Relaxed structures: P6/mmm NbB2(10-11) on P63/mmc Zr(0001)

5 cells of NbB2(10-11) on 7 of Zr(0001), with [4-51-3] along [5-4-10]; the film is strained by +0.3% and −4.3% in the plane and +1.1% along its normal. The learned potential PET-MAD placed the film on the substrate, for up to three pairs of terminations. DFT then relaxed up to 6 Å on each side of the interface, with the rest of the substrate held and the rest of the film rigid, and the same atoms of each slab alone.

The interface (60 B, 30 Nb and 35 Zr atoms), relaxed in r2SCAN+rVV10:
125
Lattice="-1.6182 8.4082 0 -6.4726 -5.6055 0 0 0 38.4" pbc="T T F"
Zr -6.484 -1.869 7.498
Zr -3.248 -1.869 7.498
Zr -4.866 0.934 7.498
Zr -1.63 0.934 7.498
Zr -6.484 3.737 7.498
Zr -3.248 3.737 7.498
Zr -1.63 6.539 7.498
Zr -6.472 -3.739 9.925
Zr -4.854 -0.936 9.925
Zr -1.617 -0.936 9.925
Zr -6.472 1.866 9.925
Zr -3.236 1.866 9.925
Zr -4.854 4.669 9.925
Zr -1.617 4.669 9.925
Zr -6.473 -1.868 12.533
Zr -3.236 -1.868 12.533
Zr -4.854 0.934 12.533
Zr -1.618 0.934 12.533
Zr -6.473 3.737 12.533
Zr -3.236 3.737 12.533
Zr -1.618 6.54 12.533
Zr -6.535 1.923 15.05
Zr -6.489 -3.767 15.147
Zr -4.834 -0.988 15.078
Zr -3.153 1.935 15.071
Zr -4.872 4.648 15.083
Zr -1.593 4.766 15.107
Zr -1.661 -0.958 15.168
Zr -4.854 0.999 17.428
Zr -6.564 -1.944 17.589
Zr -3.164 3.838 17.587
Zr -1.777 0.779 17.745
Zr -3.331 -2.003 17.776
Zr -6.352 3.657 17.784
Zr -1.436 6.57 17.793
B -6.002 1.922 19.599
B -4.941 4.714 19.632
B -2.311 -0.868 19.699
B -6.934 -0.826 19.718
B -1.377 1.972 19.745
Nb -4.652 -0.11 20.129
Nb -3.736 2.667 20.146
Nb -5.601 -2.873 20.184
Nb -0.12 -0.056 20.241
Nb -2.737 5.499 20.211
B -3.359 -2.094 20.328
B -2.388 0.718 20.336
B -5.986 3.513 20.327
B -1.463 3.536 20.305
B -6.995 0.735 20.354
B -4.461 -1.713 21.84
B -3.499 1.074 21.836
B -2.542 3.876 21.844
B -5.431 -4.513 21.86
B -1.561 6.692 21.858
Nb -6.779 -0.924 22.177
Nb -2.239 -0.921 22.181
Nb -5.8 1.876 22.172
Nb -1.284 1.889 22.174
Nb -4.833 4.683 22.181
B -4.526 -0.13 22.532
B -3.557 2.664 22.543
B -5.49 -2.928 22.553
B -2.582 5.465 22.564
B -1.603 8.279 22.575
B -6.564 -2.559 23.941
B -5.595 0.241 23.933
B -1.064 0.244 23.942
B -4.623 3.04 23.934
B -3.654 5.846 23.938
Nb -4.308 -1.774 24.31
Nb -3.339 1.026 24.315
Nb -6.893 3.828 24.32
Nb -2.367 3.827 24.313
Nb -1.393 6.628 24.316
B -6.597 -0.982 24.657
B -2.067 -0.982 24.657
B -5.627 1.82 24.657
B -1.096 1.82 24.657
B -4.656 4.623 24.657
B -4.106 -3.415 26.064
B -3.136 -0.612 26.064
B -6.696 2.191 26.064
B -2.165 2.191 26.064
B -1.194 4.994 26.064
Nb -6.372 -2.628 26.414
Nb -5.401 0.174 26.414
Nb -0.87 0.174 26.414
Nb -4.43 2.977 26.414
Nb -3.459 5.78 26.414
B -4.125 -1.838 26.77
B -7.685 0.964 26.77
B -3.154 0.964 26.77
B -6.714 3.767 26.77
B -2.183 3.767 26.77
B -6.156 -4.274 28.173
B -5.185 -1.472 28.173
B -4.214 1.331 28.173
B -3.243 4.134 28.173
B -2.272 6.936 28.173
Nb -2.928 -0.682 28.515
Nb -6.488 2.12 28.515
Nb -1.957 2.12 28.515
Nb -5.517 4.923 28.515
Nb -0.987 4.923 28.515
B -6.21 -2.686 28.874
B -5.239 0.117 28.874
B -0.709 0.117 28.874
B -4.268 2.92 28.874
B -3.298 5.723 28.874
Nb -5.956 -4.342 30.529
B -2.705 -2.328 30.488
Nb -4.985 -1.539 30.529
B -6.265 0.475 30.488
B -1.734 0.475 30.488
Nb -4.015 1.264 30.529
B -5.294 3.278 30.488
B -0.763 3.278 30.488
Nb -3.044 4.066 30.529
Nb -2.073 6.869 30.529
B -7.346 -0.722 30.933
B -2.815 -0.722 30.933
B -6.375 2.081 30.933
B -1.844 2.081 30.933
B -5.404 4.883 30.933

The strained slab of P6/mmm NbB2(10-11) alone (60 B and 30 Nb atoms), relaxed in r2SCAN+rVV10:
90
Lattice="-1.6182 8.4082 0 -6.4726 -5.6055 0 0 0 25.6" pbc="T T F"
B -6.787 -0.92 7.207
B -2.256 -0.92 7.207
B -5.816 1.883 7.207
B -1.285 1.883 7.207
B -4.845 4.686 7.207
Nb -5.566 -2.912 7.621
B -3.332 -2.117 7.569
Nb -4.595 -0.109 7.621
B -6.891 0.686 7.571
B -2.361 0.686 7.57
Nb -3.624 2.693 7.621
B -5.921 3.489 7.57
B -1.39 3.489 7.57
Nb -2.653 5.496 7.621
Nb -1.683 8.299 7.621
B -5.361 -4.553 9.284
B -4.39 -1.75 9.284
B -3.419 1.053 9.284
B -2.448 3.855 9.284
B -1.477 6.658 9.284
Nb -6.691 -0.953 9.623
Nb -2.16 -0.953 9.623
Nb -1.19 1.85 9.623
Nb -5.72 1.85 9.623
Nb -4.75 4.653 9.623
B -5.429 -2.96 9.972
B -4.458 -0.157 9.972
B -8.018 2.646 9.972
B -3.487 2.646 9.972
B -2.516 5.449 9.972
B -6.503 -2.588 11.371
B -5.532 0.215 11.371
B -1.001 0.215 11.371
B -4.561 3.018 11.371
B -3.59 5.82 11.371
Nb -4.255 -1.797 11.746
Nb -3.284 1.006 11.746
Nb -6.845 3.809 11.746
Nb -2.314 3.809 11.746
Nb -1.343 6.612 11.746
B -6.54 -1.005 12.096
B -2.009 -1.005 12.096
B -5.569 1.797 12.096
B -1.038 1.797 12.096
B -4.598 4.6 12.096
B -4.049 -3.438 13.503
B -3.078 -0.635 13.503
B -6.638 2.168 13.503
B -2.107 2.168 13.503
B -1.136 4.97 13.503
Nb -6.315 -2.652 13.853
Nb -5.344 0.151 13.853
Nb -0.813 0.151 13.853
Nb -4.373 2.954 13.853
Nb -3.402 5.757 13.853
B -4.068 -1.861 14.209
B -7.628 0.941 14.209
B -3.097 0.941 14.209
B -6.657 3.744 14.209
B -2.126 3.744 14.209
B -6.099 -4.298 15.612
B -5.128 -1.495 15.612
B -4.157 1.308 15.612
B -3.186 4.111 15.612
B -2.215 6.913 15.612
Nb -7.402 -0.705 15.955
Nb -2.871 -0.705 15.955
Nb -6.431 2.097 15.955
Nb -1.9 2.097 15.955
Nb -5.46 4.9 15.955
B -6.153 -2.709 16.313
B -5.182 0.094 16.313
B -0.651 0.094 16.313
B -4.211 2.897 16.313
B -3.24 5.7 16.313
B -6.207 0.452 17.927
B -1.676 0.452 17.927
B -5.236 3.254 17.927
B -0.706 3.254 17.927
B -4.266 6.057 17.927
Nb -5.899 -4.365 17.968
Nb -4.928 -1.562 17.968
Nb -3.957 1.241 17.968
Nb -2.986 4.043 17.968
Nb -2.015 6.846 17.968
B -7.289 -0.745 18.372
B -2.758 -0.745 18.372
B -6.318 2.058 18.372
B -1.787 2.058 18.372
B -5.347 4.86 18.372
